Relaxed structures from a DFT study of interstitial Cu at the single Shockley stacking fault (4,2) on (0001) in SiC (P63mc)

They can include metastable forms and reference structures, such as a clean host or a free molecule. Learned potentials proposed many of the starting structures, and made any amorphous part.

A guest at one site (C144CuSi144, charge +1), relaxed in r2SCAN:
289
Lattice="9.2357 -5.3322 0 0 10.6644 0 -1.5393 -0.8887 30.214" pbc="T T T"
C 4.617 -2.666 1.89
C 7.696 -2.666 1.891
C 0 0 1.891
C 3.078 0 1.891
C 6.157 0 1.89
C 1.539 2.666 1.891
C 4.618 2.667 1.89
C 7.696 2.666 1.891
C 0 5.332 1.89
C 3.078 5.332 1.89
C 6.157 5.333 1.891
C 1.539 7.998 1.891
Si 6.156 -3.554 2.508
Si 1.539 -0.889 2.508
Si 4.617 -0.888 2.508
Si 7.696 -0.889 2.508
Si 0 1.778 2.508
Si 3.079 1.778 2.508
Si 6.157 1.777 2.508
Si 1.539 4.443 2.508
Si 4.618 4.444 2.508
Si 7.696 4.444 2.508
Si 0 7.109 2.508
Si 3.078 7.11 2.508
C 6.155 -3.553 4.4
C 1.539 -0.889 4.401
C 4.617 -0.888 4.401
C 7.695 -0.889 4.401
C 0 1.778 4.401
C 3.081 1.779 4.4
C 6.158 1.777 4.401
C 1.54 4.443 4.401
C 4.618 4.445 4.401
C 7.696 4.443 4.401
C 0 7.107 4.4
C 3.077 7.109 4.401
Si 7.693 -4.442 5.015
Si 3.079 -1.778 5.018
Si 6.155 -1.776 5.019
Si 1.542 0.891 5.015
Si 4.619 0.89 5.019
Si 7.696 0.887 5.019
Si 0 3.556 5.018
Si 3.08 3.556 5.019
Si 6.156 3.554 5.018
Si 1.539 6.219 5.019
Si 4.616 6.222 5.019
Si 0 8.884 5.015
C 7.691 -4.441 6.911
C 3.081 -1.779 6.912
C 6.154 -1.775 6.914
C 1.544 0.892 6.911
C 4.62 0.89 6.914
C 7.696 0.886 6.914
C 0 3.558 6.912
C 3.081 3.557 6.914
C 6.154 3.553 6.912
C 1.539 6.218 6.914
C 4.615 6.222 6.914
C 0 8.882 6.911
Si 4.619 -2.667 7.542
Si 7.695 -2.657 7.529
Si 0 0 7.504
Si 3.087 -0.003 7.529
Si 6.157 0 7.542
Si 1.54 2.675 7.529
Si 4.616 2.665 7.542
Si 7.689 2.661 7.529
Si 0 5.334 7.542
Si 3.078 5.332 7.542
Si 6.149 5.329 7.529
Si 1.546 7.993 7.529
C 4.618 -2.666 9.445
C 7.689 -2.64 9.431
C 0 0 9.371
C 3.104 -0.007 9.431
C 6.157 0 9.444
C 7.677 2.647 9.431
C 1.546 2.692 9.431
C 4.618 2.666 9.445
C 0 5.332 9.445
C 3.078 5.332 9.444
C 6.131 5.325 9.431
C 1.558 7.979 9.431
Si 7.614 -4.396 10
Si 1.621 0.936 10
Si 0 8.792 10
Si 3.083 -1.78 10.069
Si 6.147 -1.767 10.074
Si 4.632 0.892 10.074
Si 7.692 0.875 10.074
Si 0 3.56 10.069
Si 3.089 3.566 10.074
Si 6.152 3.552 10.069
Si 1.543 6.207 10.074
Si 4.603 6.225 10.074
Cu 0 0 11.349
C 7.629 -4.405 11.991
C 3.104 -1.792 11.962
C 6.155 -1.772 11.965
C 1.606 0.927 11.991
C 4.623 0.888 11.965
C 7.692 0.884 11.965
C 6.132 3.54 11.962
C 0 3.584 11.962
C 3.08 3.56 11.965
C 1.543 6.217 11.965
C 4.612 6.22 11.965
C 0 8.81 11.991
Si 6.125 -3.536 12.612
Si 4.629 -0.883 12.601
Si 7.686 -0.882 12.601
Si 3.11 1.796 12.612
Si 6.156 1.765 12.601
Si 4.607 4.449 12.601
Si 1.549 4.45 12.601
Si 0 7.073 12.612
Si 3.079 7.098 12.601
Si 1.625 -0.938 12.669
Si 0 1.876 12.669
Si 7.611 4.394 12.669
C 6.15 -3.55 14.494
C 1.546 -0.893 14.516
C 4.617 -0.887 14.487
C 7.695 -0.89 14.487
C 0 1.786 14.516
C 3.086 1.782 14.494
C 6.159 1.777 14.487
C 1.54 4.442 14.487
C 4.618 4.445 14.487
C 7.689 4.44 14.516
C 0 7.101 14.494
C 3.077 7.109 14.487
Si 4.612 -2.663 15.126
Si 7.684 -2.66 15.134
Si 0 0 15.129
Si 3.09 0.007 15.134
Si 6.157 0 15.123
Si 1.551 2.673 15.134
Si 4.623 2.669 15.126
Si 7.696 2.653 15.134
Si 0 5.326 15.126
Si 3.078 5.332 15.123
Si 6.146 5.339 15.134
Si 1.539 7.985 15.134
C 4.615 -2.664 17.005
C 7.693 -2.665 17.009
C 0 0 17.005
C 3.081 0.002 17.009
C 6.157 0 17.004
C 1.542 2.668 17.009
C 4.62 2.668 17.005
C 7.696 2.663 17.009
C 0 5.329 17.005
C 3.078 5.332 17.004
C 6.154 5.334 17.009
C 1.539 7.995 17.009
Si 7.695 -4.443 17.644
Si 3.078 -1.777 17.644
Si 6.154 -1.776 17.644
Si 1.54 0.89 17.644
Si 4.62 0.891 17.644
Si 7.696 0.886 17.644
Si 0 3.554 17.644
Si 3.081 3.556 17.644
Si 6.157 3.555 17.644
Si 1.539 6.218 17.644
Si 4.615 6.223 17.644
Si 0 8.886 17.644
C 7.696 -4.443 19.529
C 3.078 -1.777 19.529
C 6.156 -1.777 19.53
C 1.539 0.889 19.529
C 4.618 0.889 19.53
C 7.696 0.888 19.53
C 0 3.554 19.529
C 3.079 3.555 19.53
C 6.157 3.555 19.529
C 1.539 6.22 19.53
C 4.617 6.222 19.53
C 0 8.887 19.529
Si 4.617 -2.666 20.158
Si 7.696 -2.666 20.157
Si 0 0 20.157
Si 3.079 0 20.157
Si 6.157 0 20.158
Si 1.539 2.666 20.157
Si 4.618 2.667 20.158
Si 7.696 2.666 20.157
Si 0 5.332 20.158
Si 3.078 5.332 20.158
Si 6.157 5.333 20.157
Si 1.539 7.998 20.157
C 4.617 -2.666 22.039
C 7.696 -2.666 22.038
C 0 0 22.038
C 3.078 0 22.038
C 6.157 0 22.039
C 1.539 2.666 22.038
C 4.618 2.666 22.039
C 7.696 2.666 22.038
C 0 5.332 22.039
C 3.078 5.332 22.039
C 6.157 5.332 22.038
C 1.539 7.998 22.038
Si 6.157 -3.555 22.672
Si 1.539 -0.889 22.671
Si 4.618 -0.889 22.672
Si 7.696 -0.889 22.672
Si 0 1.778 22.671
Si 3.078 1.778 22.672
Si 6.157 1.778 22.672
Si 1.539 4.444 22.672
Si 4.618 4.444 22.672
Si 7.696 4.444 22.671
Si 0 7.11 22.672
Si 3.078 7.11 22.672
C 6.157 -3.555 24.561
C 1.539 -0.889 24.561
C 4.617 -0.889 24.561
C 7.696 -0.889 24.561
C 0 1.778 24.561
C 3.078 1.778 24.561
C 6.157 1.778 24.561
C 1.539 4.444 24.561
C 4.618 4.444 24.561
C 7.696 4.444 24.561
C 0 7.11 24.561
C 3.078 7.11 24.561
Si 4.617 -2.666 25.185
Si 7.696 -2.666 25.185
Si 0 0 25.185
Si 3.078 0 25.185
Si 6.157 0 25.185
Si 1.539 2.666 25.185
Si 4.618 2.666 25.185
Si 7.696 2.666 25.185
Si 0 5.332 25.185
Si 3.078 5.332 25.185
Si 6.157 5.332 25.185
Si 1.539 7.998 25.185
C 4.618 -2.666 27.071
C 7.696 -2.666 27.071
C 0 0 27.071
C 3.078 0 27.071
C 6.157 0 27.071
C 1.539 2.666 27.071
C 4.618 2.666 27.071
C 7.696 2.666 27.071
C 0 5.332 27.071
C 3.078 5.332 27.071
C 6.157 5.332 27.071
C 1.539 7.998 27.071
Si 7.696 -4.443 27.695
Si 3.078 -1.777 27.695
Si 6.157 -1.777 27.695
Si 1.539 0.889 27.695
Si 4.618 0.889 27.695
Si 7.696 0.889 27.695
Si 0 3.555 27.695
Si 3.078 3.555 27.695
Si 6.157 3.555 27.695
Si 1.539 6.221 27.695
Si 4.618 6.221 27.695
Si 0 8.887 27.695
C 7.696 -4.443 29.583
C 3.078 -1.777 29.583
C 6.157 -1.777 29.583
C 1.539 0.889 29.583
C 4.618 0.889 29.583
C 7.696 0.889 29.583
C 0 3.555 29.583
C 3.078 3.555 29.583
C 6.157 3.555 29.583
C 1.539 6.221 29.583
C 4.617 6.221 29.583
C 0 8.887 29.583
Si 3.078 -3.555 30.209
Si 6.157 -3.555 30.209
Si -1.54 -0.889 30.209
Si 1.539 -0.889 30.209
Si 4.618 -0.889 30.209
Si 0 1.777 30.209
Si 3.079 1.778 30.209
Si 6.157 1.777 30.209
Si -1.54 4.443 30.209
Si 1.539 4.444 30.209
Si 4.618 4.444 30.209
Si 0 7.11 30.209

A guest at one site (C144CuSi144, charge +1), relaxed in r2SCAN:
289
Lattice="9.2357 -5.3322 0 0 10.6644 0 -1.5393 -0.8887 30.214" pbc="T T T"
C 3.076 0.002 1.812
C 4.622 -2.69 1.873
C 7.694 -2.664 1.887
C -0.029 0.009 1.873
C 6.181 0.009 1.873
C 1.518 2.687 1.873
C 4.634 2.687 1.873
C 7.694 2.668 1.887
C -0.003 5.334 1.886
C 3.076 5.334 1.887
C 6.155 5.334 1.886
C 1.53 7.974 1.873
Si 1.455 -0.934 2.441
Si 4.697 -0.934 2.441
Si 3.076 1.874 2.441
Si 6.165 -3.564 2.516
Si 7.708 -0.89 2.516
Si -0.007 1.782 2.511
Si 6.159 1.782 2.511
Si 7.679 4.442 2.516
Si 1.533 4.46 2.516
Si 4.619 4.46 2.516
Si -0.013 7.101 2.516
Si 3.076 7.106 2.511
Cu 3.076 0.002 3.788
C 6.157 -3.558 4.407
C 1.47 -0.925 4.433
C 4.681 -0.925 4.433
C 7.699 -0.886 4.407
C -0.028 1.794 4.403
C 6.18 1.794 4.403
C 3.076 1.856 4.433
C 1.533 4.45 4.407
C 4.619 4.45 4.407
C 7.688 4.446 4.407
C -0.005 7.106 4.407
C 3.076 7.082 4.404
Si 7.683 -4.447 5.043
Si 7.705 0.885 5.043
Si -0.003 3.569 5.043
Si 6.155 3.569 5.043
Si 1.527 6.216 5.043
Si 4.625 6.216 5.043
Si 3.076 -1.874 5.11
Si 6.186 -1.794 5.054
Si 1.451 0.94 5.11
Si 4.701 0.94 5.11
Si 3.076 3.593 5.054
Si -0.034 8.871 5.054
C 7.694 -4.443 6.928
C 6.162 -1.78 6.935
C 7.693 0.889 6.928
C -0.001 3.557 6.928
C 3.076 3.565 6.935
C 6.153 3.557 6.928
C 1.535 6.224 6.928
C 4.616 6.224 6.928
C -0.01 8.885 6.935
C 3.076 -1.784 6.957
C 1.53 0.895 6.957
C 4.622 0.895 6.957
Si 4.627 -2.671 7.58
Si 7.699 -2.667 7.572
Si -0.014 -0.005 7.58
Si 3.076 0.002 7.575
Si 6.166 -0.005 7.58
Si 1.537 2.681 7.58
Si 4.615 2.681 7.58
Si 7.688 2.665 7.572
Si -0.003 5.334 7.569
Si 3.076 5.34 7.572
Si 6.154 5.334 7.569
Si 1.525 7.994 7.58
C 4.618 -2.665 9.461
C 7.696 -2.666 9.458
C -0.005 0 9.461
C 3.076 0.002 9.457
C 6.157 0 9.461
C 1.537 2.671 9.461
C 4.614 2.671 9.461
C 7.691 2.666 9.458
C -0.003 5.334 9.456
C 3.076 5.337 9.458
C 6.154 5.334 9.456
C 1.534 7.999 9.461
Si 7.693 -4.442 10.09
Si 3.076 -1.777 10.088
Si 6.157 -1.777 10.091
Si 1.536 0.891 10.088
Si 4.616 0.891 10.088
Si 7.695 0.89 10.09
Si -0.003 3.558 10.09
Si 3.076 3.56 10.091
Si 6.155 3.558 10.09
Si 1.536 6.222 10.09
Si 4.616 6.222 10.09
Si -0.006 8.887 10.091
C 7.693 -4.442 11.97
C 3.076 -1.776 11.968
C 6.155 -1.776 11.97
C 1.537 0.891 11.968
C 4.615 0.891 11.968
C 7.694 0.89 11.97
C -0.003 3.557 11.97
C 3.076 3.558 11.97
C 6.155 3.557 11.97
C 1.536 6.222 11.97
C 4.616 6.222 11.97
C -0.004 8.888 11.97
Si 6.154 -3.553 12.6
Si 1.536 -0.887 12.599
Si 4.615 -0.887 12.599
Si 7.694 -0.887 12.6
Si -0.003 1.779 12.599
Si 3.076 1.78 12.599
Si 6.155 1.779 12.599
Si 1.536 4.446 12.6
Si 4.615 4.446 12.6
Si 7.693 4.445 12.6
Si -0.003 7.111 12.6
Si 3.076 7.111 12.599
C 6.154 -3.553 14.482
C 1.537 -0.887 14.481
C 4.615 -0.887 14.481
C 7.694 -0.887 14.482
C -0.003 1.779 14.482
C 3.076 1.779 14.481
C 6.154 1.779 14.482
C 1.537 4.445 14.482
C 4.615 4.445 14.482
C 7.694 4.445 14.482
C -0.003 7.111 14.482
C 3.076 7.112 14.482
Si 4.615 -2.664 15.109
Si 7.694 -2.664 15.11
Si -0.003 0.002 15.109
Si 3.076 0.002 15.109
Si 6.154 0.002 15.109
Si 1.537 2.668 15.109
Si 4.615 2.668 15.109
Si 7.694 2.668 15.11
Si -0.003 5.334 15.11
Si 3.076 5.334 15.11
Si 6.154 5.334 15.11
Si 1.537 8 15.109
C 4.615 -2.664 16.993
C 7.694 -2.664 16.993
C -0.003 0.002 16.993
C 3.076 0.002 16.993
C 6.154 0.002 16.993
C 1.537 2.668 16.993
C 4.615 2.668 16.993
C 7.694 2.668 16.993
C -0.003 5.334 16.993
C 3.076 5.334 16.993
C 6.154 5.334 16.993
C 1.537 8 16.993
Si 7.694 -4.442 17.624
Si 3.076 -1.775 17.624
Si 6.154 -1.776 17.624
Si 1.537 0.891 17.624
Si 4.615 0.891 17.624
Si 7.694 0.891 17.624
Si -0.003 3.557 17.624
Si 3.076 3.557 17.624
Si 6.154 3.557 17.624
Si 1.537 6.223 17.624
Si 4.615 6.223 17.624
Si -0.003 8.889 17.624
C 7.694 -4.442 19.515
C 3.076 -1.775 19.515
C 6.154 -1.776 19.515
C 1.537 0.891 19.515
C 4.615 0.891 19.515
C 7.694 0.891 19.515
C -0.003 3.557 19.515
C 3.076 3.557 19.515
C 6.154 3.557 19.515
C 1.537 6.223 19.515
C 4.615 6.223 19.515
C -0.003 8.889 19.515
Si 4.615 -2.664 20.137
Si 7.694 -2.664 20.137
Si -0.003 0.002 20.137
Si 3.076 0.002 20.137
Si 6.154 0.002 20.137
Si 1.537 2.668 20.137
Si 4.615 2.668 20.137
Si 7.694 2.668 20.137
Si -0.003 5.334 20.137
Si 3.076 5.334 20.137
Si 6.154 5.334 20.137
Si 1.537 8 20.137
C 4.615 -2.664 22.024
C 7.694 -2.664 22.024
C -0.003 0.002 22.024
C 3.076 0.002 22.024
C 6.154 0.002 22.024
C 1.537 2.668 22.024
C 4.615 2.668 22.024
C 7.694 2.668 22.024
C -0.003 5.334 22.024
C 3.076 5.334 22.024
C 6.155 5.334 22.024
C 1.537 8 22.024
Si 6.155 -3.553 22.651
Si 1.537 -0.887 22.651
Si 4.615 -0.887 22.651
Si 7.694 -0.887 22.651
Si -0.003 1.779 22.651
Si 3.076 1.779 22.651
Si 6.154 1.779 22.651
Si 1.537 4.446 22.651
Si 4.615 4.445 22.651
Si 7.694 4.445 22.651
Si -0.003 7.112 22.651
Si 3.076 7.112 22.651
C 6.155 -3.553 24.546
C 1.537 -0.887 24.547
C 4.615 -0.887 24.546
C 7.694 -0.887 24.546
C -0.002 1.779 24.546
C 3.076 1.779 24.546
C 6.154 1.779 24.546
C 1.537 4.446 24.546
C 4.615 4.445 24.546
C 7.694 4.445 24.546
C -0.003 7.112 24.546
C 3.076 7.112 24.546
Si 4.616 -2.665 25.163
Si 7.694 -2.664 25.164
Si -0.003 0.002 25.164
Si 3.076 0.002 25.164
Si 6.154 0.001 25.164
Si 1.537 2.669 25.163
Si 4.615 2.668 25.164
Si 7.693 2.667 25.163
Si -0.003 5.334 25.164
Si 3.076 5.334 25.164
Si 6.155 5.334 25.164
Si 1.537 8 25.164
C 4.618 -2.666 27.056
C 7.695 -2.664 27.056
C -0.003 0.002 27.057
C 3.076 0.002 27.057
C 6.154 0.001 27.056
C 1.537 2.671 27.056
C 4.614 2.668 27.056
C 7.692 2.667 27.056
C -0.003 5.335 27.056
C 3.077 5.335 27.056
C 6.155 5.333 27.056
C 1.537 8 27.057
Si 7.693 -4.441 27.673
Si 3.079 -1.777 27.671
Si 6.156 -1.777 27.675
Si 1.537 0.894 27.671
Si 4.616 0.891 27.673
Si 7.692 0.89 27.675
Si -0.003 3.559 27.675
Si 3.076 3.559 27.675
Si 6.153 3.556 27.675
Si 1.537 6.222 27.673
Si 4.617 6.222 27.675
Si -0.006 8.887 27.671
C 7.691 -4.44 29.568
C 3.081 -1.778 29.566
C 6.157 -1.777 29.57
C 1.537 0.896 29.566
C 4.618 0.892 29.568
C 7.691 0.889 29.57
C -0.003 3.56 29.57
C 3.076 3.56 29.57
C 6.152 3.555 29.57
C 1.537 6.219 29.568
C 4.618 6.221 29.57
C -0.007 8.886 29.566
Si 6.153 -3.552 30.198
Si 1.537 -0.887 30.16
Si 4.624 -0.884 30.184
Si 7.694 -0.887 30.198
Si -0.01 1.785 30.184
Si 3.083 1.785 30.184
Si 6.156 1.78 30.198
Si 1.537 4.444 30.198
Si 4.615 4.445 30.198
Si 7.685 4.449 30.184
Si -0.004 7.103 30.184
Si 3.077 7.103 30.184
